Relaxed point defects in SnTiO4 (P2/c)

Each is one defect in a periodic cell, named by the atoms that it adds and removes. Nearby atoms may have rearranged, and its site needn't be the most stable one. Unless it was free, the lattice is the bulk crystal's, which may come from another functional.

One interstitial H atom (HO64Sn16Ti16, charge +1), loosely relaxed in r2SCAN+rVV10:
97
Lattice="9.2589 -5.6156 0.1172 -9.2589 -5.6156 -0.1172 -0.0392 -5.6156 -10.1063" pbc="T T T"
O -5.916 -9.063 -9.864
O -1.321 -14.628 -9.775
O -1.347 -8.988 -9.79
O -5.759 -11.897 -9.713
O 3.297 -9.015 -9.715
O -1.147 -6.267 -9.656
O -1.074 -11.896 -9.599
O 3.491 -11.911 -9.599
Ti 2.383 -13.304 -8.901
Ti -2.343 -13.153 -8.873
Sn -4.628 -10.305 -8.895
Sn -0.066 -10.204 -8.854
Ti -2.376 -7.504 -8.876
Sn -0.045 -15.881 -8.844
Sn 4.576 -10.264 -8.782
Ti 2.269 -7.517 -8.82
O -3.548 -11.899 -8.077
O 5.67 -11.876 -7.965
O 1.214 -11.799 -7.96
O -3.38 -9.015 -7.972
O 1.061 -6.267 -8.028
O 1.246 -14.619 -7.926
O 1.242 -9.004 -7.9
O 5.869 -9.013 -7.851
H 2.065 -11.317 -7.601
O -1.291 -13.453 -7.251
O -5.938 -7.852 -7.324
O -1.319 -7.832 -7.258
O -5.759 -10.578 -7.194
O 3.32 -7.84 -7.183
O -1.112 -10.58 -7.133
O 3.373 -10.64 -7.117
O -1.14 -4.955 -7.132
Ti -6.973 -9.335 -6.395
Sn -4.671 -6.601 -6.372
Sn -0.054 -12.197 -6.288
Ti -2.345 -9.316 -6.344
Sn -0.052 -6.568 -6.32
Sn 4.606 -6.58 -6.255
Ti 6.908 -9.323 -6.225
Ti 2.249 -9.23 -6.228
O -3.558 -10.569 -5.566
O 1.063 -10.561 -5.503
O 5.661 -10.566 -5.478
O 1.063 -4.955 -5.503
O 1.257 -13.44 -5.395
O -3.37 -7.834 -5.442
O 1.245 -7.807 -5.371
O 5.885 -7.832 -5.328
O -5.94 -9.011 -4.787
O -1.303 -9.006 -4.725
O 3.326 -8.996 -4.657
O -5.759 -6.272 -4.664
O -1.138 -11.882 -4.589
O 7.94 -9.015 -4.604
O -1.125 -6.26 -4.598
O 3.507 -6.259 -4.543
Ti -6.976 -7.516 -3.876
Sn -0.038 -10.267 -3.788
Sn -4.643 -10.245 -3.849
Ti -2.327 -7.517 -3.812
Sn -0.029 -4.641 -3.783
Sn 4.608 -10.272 -3.74
Ti 2.314 -7.476 -3.729
Ti 6.907 -7.523 -3.697
O 1.073 -11.883 -2.977
O -3.549 -6.269 -3.045
O 1.082 -6.262 -2.964
O -3.361 -9.004 -2.91
O 1.264 -9.015 -2.872
O 5.704 -6.263 -2.925
O 1.261 -3.394 -2.856
O 5.878 -9.013 -2.803
O -5.93 -7.834 -2.257
O -1.287 -7.828 -2.192
O -1.306 -2.221 -2.203
O -1.114 -10.574 -2.069
O 3.327 -7.83 -2.132
O -5.744 -4.972 -2.147
O -1.113 -4.959 -2.062
O 3.515 -4.956 -2.023
Ti 2.273 -9.366 -1.3
Ti -2.327 -9.325 -1.29
Sn -4.635 -6.593 -1.33
Ti -2.341 -3.707 -1.304
Sn -0.023 -0.977 -1.267
Sn -0.008 -6.577 -1.248
Sn 4.625 -6.566 -1.21
Ti 2.305 -3.711 -1.235
O 1.092 -10.58 -0.455
O -3.528 -4.975 -0.516
O -3.336 -7.819 -0.386
O 1.089 -4.953 -0.434
O 5.714 -4.949 -0.388
O 1.284 -7.851 -0.333
O 5.892 -7.829 -0.275
O 1.27 -2.215 -0.326

One interstitial H atom (HO64Sn16Ti16, charge -1), loosely relaxed in r2SCAN+rVV10:
97
Lattice="9.2589 -5.6156 0.1172 -9.2589 -5.6156 -0.1172 -0.0392 -5.6156 -10.1063" pbc="T T T"
O -1.33 -14.631 -9.787
O -1.32 -9.024 -9.756
O 3.293 -14.626 -9.735
O -5.781 -11.886 -9.709
O -1.151 -11.891 -9.663
O 3.304 -9.018 -9.708
O -1.142 -6.277 -9.653
O 3.492 -11.888 -9.606
Sn -4.667 -10.236 -8.921
Sn -0.062 -15.87 -8.824
Ti -2.377 -13.165 -8.842
Ti 2.265 -13.126 -8.823
Sn -0.051 -10.299 -8.825
Sn 4.605 -10.26 -8.776
Ti -2.348 -7.513 -8.846
Ti 2.258 -7.516 -8.818
O -3.579 -11.867 -8.121
O 1.047 -11.912 -8.004
O 5.689 -11.891 -7.977
O -3.373 -9.013 -7.963
O 1.053 -6.273 -8.035
O 1.253 -14.633 -7.907
O 1.231 -9.025 -7.916
O 5.875 -9.01 -7.835
O -5.908 -7.855 -7.353
O -1.31 -13.461 -7.278
O -5.762 -10.561 -7.219
O -1.308 -7.834 -7.24
O 3.291 -7.833 -7.198
O -1.135 -10.588 -7.11
O 3.466 -10.585 -7.088
O -1.134 -4.963 -7.11
Ti -6.957 -9.308 -6.399
Sn -4.681 -6.596 -6.386
Sn -0.057 -12.255 -6.266
Ti -2.338 -9.336 -6.34
Ti 2.258 -9.338 -6.295
Sn -0.037 -6.566 -6.312
Sn 4.561 -6.543 -6.302
Ti 6.924 -9.304 -6.086
O -3.577 -10.541 -5.584
O 1.059 -10.577 -5.505
O 5.623 -10.624 -5.474
O 1.125 -4.971 -5.513
O 1.402 -13.383 -5.424
O -3.366 -7.816 -5.443
O 1.242 -7.831 -5.388
O 5.9 -7.706 -5.428
O -5.904 -9.034 -4.77
O 8.382 -8.768 -4.764
O -1.296 -8.98 -4.722
O 3.319 -9.017 -4.668
O -1.155 -11.856 -4.591
O -5.747 -6.279 -4.647
O 3.498 -6.282 -4.556
O -1.137 -6.203 -4.605
H 6.613 -9.286 -4.393
Ti -6.938 -7.532 -3.86
Sn -4.624 -10.302 -3.839
Sn -0.049 -10.282 -3.793
Ti 6.906 -7.676 -3.765
Ti -2.346 -7.509 -3.829
Ti 2.292 -7.529 -3.767
Sn 0.025 -4.626 -3.803
Sn 4.583 -10.278 -3.721
O 1.075 -11.908 -2.982
O -3.55 -6.26 -3.028
O 1.076 -6.273 -2.982
O -3.359 -9.006 -2.927
O 1.25 -9.031 -2.867
O 5.707 -6.296 -2.927
O 1.302 -3.402 -2.848
O 5.778 -8.985 -2.673
O -5.904 -7.84 -2.236
O -1.303 -7.823 -2.205
O -1.306 -2.247 -2.19
O -1.116 -10.574 -2.063
O 3.299 -7.828 -2.134
O -5.768 -4.975 -2.124
O -1.112 -4.937 -2.11
O 3.524 -4.968 -2.009
Ti -2.332 -9.322 -1.293
Sn -4.634 -6.58 -1.307
Sn -0.027 -6.573 -1.269
Ti -2.311 -3.696 -1.262
Sn -0.027 -0.977 -1.271
Ti 2.273 -9.331 -1.237
Sn 4.637 -6.607 -1.216
Ti 2.323 -3.723 -1.216
O -3.538 -4.967 -0.508
O 1.07 -10.576 -0.443
O -3.364 -7.845 -0.39
O 1.085 -4.963 -0.446
O 5.721 -4.962 -0.396
O -3.352 -2.22 -0.352
O 1.26 -7.829 -0.334
O 1.274 -2.218 -0.339

One interstitial H atom (HO64Sn16Ti16, charge +1), loosely relaxed in HSE06:
97
Lattice="9.2589 -5.6156 0.1172 -9.2589 -5.6156 -0.1172 -0.0392 -5.6156 -10.1063" pbc="T T T"
O -5.924 -9.069 -9.858
O -1.331 -14.635 -9.77
O -1.351 -8.998 -9.79
O -5.752 -11.905 -9.712
O 3.289 -9.025 -9.712
O -1.139 -6.277 -9.655
O -1.068 -11.904 -9.598
O 3.498 -11.924 -9.598
Ti 2.387 -13.312 -8.91
Ti -2.343 -13.15 -8.872
Sn -4.628 -10.308 -8.89
Sn -0.066 -10.205 -8.855
Ti -2.371 -7.505 -8.879
Sn -0.044 -15.884 -8.846
Sn 4.577 -10.268 -8.777
Ti 2.271 -7.514 -8.821
O -3.557 -11.91 -8.079
O 5.669 -11.889 -7.968
O 1.214 -11.804 -7.954
O -3.369 -9.024 -7.975
O 1.054 -6.277 -8.032
O 1.258 -14.631 -7.932
O 1.245 -9.006 -7.904
O 5.879 -9.022 -7.851
H 2.035 -11.321 -7.598
O -5.944 -7.844 -7.325
O -1.328 -7.824 -7.255
O -1.298 -13.441 -7.248
O -5.752 -10.569 -7.191
O 3.308 -7.831 -7.179
O -1.107 -10.571 -7.133
O 3.381 -10.633 -7.116
O -1.131 -4.945 -7.131
Ti -6.972 -9.335 -6.396
Sn -4.67 -6.597 -6.374
Sn -0.058 -12.191 -6.284
Ti -2.347 -9.317 -6.342
Sn -0.05 -6.565 -6.322
Sn 4.603 -6.58 -6.253
Ti 6.91 -9.328 -6.225
Ti 2.247 -9.235 -6.229
O -3.566 -10.56 -5.567
O 5.657 -10.557 -5.478
O 1.052 -10.55 -5.499
O 1.059 -4.943 -5.506
O 1.266 -13.428 -5.398
O -3.362 -7.825 -5.445
O 1.253 -7.802 -5.376
O 5.895 -7.824 -5.332
O -5.949 -9.02 -4.786
O -1.316 -9.015 -4.721
O 3.315 -9.009 -4.657
O -5.749 -6.282 -4.663
O -1.325 -3.409 -4.72
O -1.132 -11.889 -4.586
O -1.117 -6.272 -4.598
O 3.512 -6.272 -4.539
Ti -6.974 -7.513 -3.876
Sn -0.041 -10.268 -3.786
Sn -4.643 -10.247 -3.849
Ti -2.327 -7.513 -3.811
Sn -0.027 -4.644 -3.784
Sn 4.608 -10.274 -3.742
Ti 2.314 -7.477 -3.73
Ti 6.909 -7.521 -3.699
O 1.066 -11.894 -2.979
O -3.556 -6.278 -3.045
O 1.076 -6.274 -2.966
O -3.352 -9.013 -2.911
O 1.27 -9.026 -2.869
O 5.698 -6.274 -2.927
O 1.271 -3.402 -2.859
O 5.889 -9.022 -2.806
O -5.938 -7.824 -2.254
O -1.297 -7.817 -2.187
O -1.315 -2.211 -2.201
O -1.108 -10.563 -2.065
O 3.319 -7.82 -2.134
O -5.739 -4.958 -2.146
O -1.105 -4.948 -2.063
O 3.523 -4.945 -2.021
Ti 2.271 -9.366 -1.302
Ti -2.326 -9.327 -1.29
Sn -4.636 -6.589 -1.329
Ti -2.339 -3.711 -1.306
Sn -0.022 -0.975 -1.266
Sn -0.008 -6.572 -1.246
Sn 4.625 -6.564 -1.21
Ti 2.307 -3.712 -1.236
O 1.085 -10.568 -0.46
O -3.537 -4.962 -0.516
O -3.327 -7.809 -0.387
O 1.082 -4.941 -0.436
O 5.707 -4.937 -0.387
O 1.291 -7.842 -0.336
O 5.904 -7.82 -0.279
O 1.28 -2.206 -0.328

One interstitial H atom (HO64Sn16Ti16, atomic moments summing to 0.9 μB), loosely relaxed in HSE06:
97
Lattice="9.2589 -5.6156 0.1172 -9.2589 -5.6156 -0.1172 -0.0392 -5.6156 -10.1063" pbc="T T T"
O -5.888 -9.112 -9.901
O -1.337 -14.636 -9.769
O -1.344 -9.001 -9.787
O -5.746 -11.919 -9.71
O 3.29 -9.024 -9.713
O -1.142 -6.28 -9.653
O -1.073 -11.904 -9.6
O 3.527 -11.89 -9.629
Ti 2.335 -13.277 -8.914
Ti -2.345 -13.15 -8.88
Sn -4.63 -10.301 -8.892
Ti -2.369 -7.509 -8.87
Sn -0.048 -15.885 -8.844
Sn 4.573 -10.282 -8.788
Sn -0.069 -10.21 -8.847
Ti 2.272 -7.515 -8.824
O -3.559 -11.912 -8.081
O 5.673 -11.896 -7.962
O -3.356 -9.03 -7.974
O 1.051 -6.283 -8.036
O 1.244 -14.647 -7.921
O 1.174 -11.781 -7.926
O 1.246 -9.009 -7.907
O 5.873 -9.029 -7.855
H 2.003 -11.329 -7.576
O -1.306 -13.438 -7.248
O -5.75 -10.589 -7.192
O -5.92 -7.881 -7.24
O -1.321 -7.82 -7.249
O 3.31 -7.837 -7.187
O -1.118 -10.571 -7.124
O 3.39 -10.634 -7.113
O -1.142 -4.947 -7.132
Ti -6.945 -9.304 -6.421
Sn -4.675 -6.599 -6.365
Sn -0.071 -12.193 -6.268
Ti -2.345 -9.315 -6.335
Sn -0.038 -6.559 -6.318
Sn 4.595 -6.584 -6.253
Ti 6.899 -9.33 -6.229
Ti 2.251 -9.238 -6.234
O -3.566 -10.559 -5.568
O 1.054 -10.551 -5.5
O 5.656 -10.557 -5.468
O 1.056 -4.944 -5.513
O 1.247 -13.43 -5.379
O -3.359 -7.825 -5.444
O 1.256 -7.807 -5.387
O 5.898 -7.82 -5.334
O -5.962 -9.028 -4.762
O -1.311 -9.018 -4.72
O 3.33 -9.008 -4.679
O -5.754 -6.285 -4.652
O -1.137 -11.88 -4.573
O 7.931 -9.022 -4.607
O -1.121 -6.271 -4.601
O 3.519 -6.281 -4.539
Sn -4.652 -10.256 -3.853
Ti -6.976 -7.52 -3.872
Sn -0.02 -10.255 -3.778
Ti -2.33 -7.512 -3.816
Sn -0.014 -4.637 -3.802
Sn 4.594 -10.271 -3.731
Ti 2.303 -7.504 -3.717
Ti 6.912 -7.525 -3.694
O -3.552 -6.28 -3.05
O 1.062 -11.899 -2.978
O 1.079 -6.267 -2.987
O -3.356 -9.021 -2.919
O 1.299 -9.027 -2.901
O 5.704 -6.275 -2.926
O 5.896 -9.025 -2.805
O 1.265 -3.402 -2.846
O -5.94 -7.829 -2.248
O -1.307 -7.814 -2.201
O -5.736 -4.968 -2.152
O -1.311 -2.206 -2.201
O -1.101 -10.556 -2.065
O 3.341 -7.82 -2.148
O -1.1 -4.942 -2.076
O 3.523 -4.943 -2.023
Ti -2.328 -9.32 -1.299
Sn -4.646 -6.577 -1.337
Sn -0.018 -6.564 -1.268
Ti -2.339 -3.711 -1.301
Sn -0.017 -0.971 -1.263
Ti 2.284 -9.327 -1.221
Sn 4.631 -6.567 -1.21
Ti 2.309 -3.717 -1.232
O 1.082 -10.582 -0.45
O -3.514 -4.972 -0.517
O 1.249 -7.864 -0.444
O -3.329 -7.801 -0.396
O 1.081 -4.943 -0.431
O 5.724 -4.931 -0.397
O 5.921 -7.819 -0.281
O 1.279 -2.208 -0.327

One interstitial H atom (HO64Sn16Ti16, charge -1), loosely relaxed in HSE06:
97
Lattice="9.2589 -5.6156 0.1172 -9.2589 -5.6156 -0.1172 -0.0392 -5.6156 -10.1063" pbc="T T T"
O -1.338 -14.642 -9.781
O -1.331 -9.033 -9.757
O 3.287 -14.636 -9.732
O -5.774 -11.895 -9.708
O -1.142 -11.902 -9.659
O 3.296 -9.028 -9.707
O 3.501 -11.901 -9.606
O -1.137 -6.287 -9.649
Sn -4.664 -10.241 -8.922
Ti -2.353 -7.51 -8.85
Sn -0.061 -15.875 -8.82
Ti -2.377 -13.167 -8.836
Ti 2.27 -13.125 -8.822
Sn -0.05 -10.3 -8.828
Sn 4.606 -10.262 -8.777
Ti 2.261 -7.512 -8.819
O -3.585 -11.877 -8.124
O 1.048 -11.919 -8.01
O 5.682 -11.9 -7.978
O -3.368 -9.019 -7.967
O 1.049 -6.285 -8.037
O 1.26 -14.639 -7.909
O 1.242 -9.033 -7.919
O 5.877 -9.015 -7.843
O -1.316 -13.444 -7.273
O -5.92 -7.839 -7.34
O -5.754 -10.545 -7.217
O -1.321 -7.822 -7.241
O 3.284 -7.819 -7.197
O -1.128 -10.572 -7.113
O 3.477 -10.572 -7.085
O -1.123 -4.953 -7.106
Ti -6.964 -9.31 -6.396
Sn -4.675 -6.589 -6.38
Sn -0.05 -12.244 -6.274
Ti -2.34 -9.337 -6.342
Ti 2.263 -9.338 -6.297
Sn -0.04 -6.563 -6.314
Sn 4.559 -6.532 -6.305
Ti 6.919 -9.291 -6.087
O -3.582 -10.527 -5.582
O 1.061 -10.563 -5.508
O 5.623 -10.61 -5.458
O 1.121 -4.967 -5.513
O 1.386 -13.387 -5.418
O -3.357 -7.809 -5.441
O 1.251 -7.821 -5.391
O 5.907 -7.686 -5.435
O -5.921 -9.041 -4.765
O -1.306 -8.995 -4.72
O 3.312 -9.026 -4.664
O 8.356 -8.804 -4.739
O -1.135 -11.87 -4.598
O -5.747 -6.296 -4.644
O 3.505 -6.291 -4.555
O -1.127 -6.221 -4.601
H 6.563 -9.247 -4.43
Ti -6.947 -7.531 -3.857
Sn -4.626 -10.302 -3.837
Sn -0.046 -10.287 -3.797
Ti 6.908 -7.676 -3.774
Ti -2.342 -7.514 -3.826
Ti 2.296 -7.528 -3.769
Sn 0.032 -4.642 -3.797
Sn 4.572 -10.293 -3.717
O 1.066 -11.919 -2.978
O -3.557 -6.278 -3.029
O 1.074 -6.288 -2.979
O -3.35 -9.017 -2.925
O 1.262 -9.041 -2.869
O 5.696 -6.305 -2.932
O 1.308 -3.414 -2.847
O 5.805 -9.011 -2.698
O -5.916 -7.829 -2.233
O -1.307 -7.817 -2.2
O -1.314 -2.235 -2.186
O -1.108 -10.565 -2.065
O 3.298 -7.823 -2.136
O -5.762 -4.968 -2.119
O -1.103 -4.931 -2.107
O 3.527 -4.955 -2.007
Ti -2.329 -9.326 -1.29
Sn -4.634 -6.581 -1.305
Sn -0.026 -6.572 -1.265
Ti -2.307 -3.698 -1.268
Sn -0.029 -0.973 -1.267
Ti 2.276 -9.334 -1.236
Sn 4.638 -6.602 -1.22
Ti 2.322 -3.724 -1.216
O -3.544 -4.956 -0.511
O 1.065 -10.562 -0.442
O -3.351 -7.837 -0.394
O 1.08 -4.953 -0.448
O 5.715 -4.951 -0.398
O -3.343 -2.212 -0.364
O 1.273 -7.82 -0.334
O 1.281 -2.208 -0.338
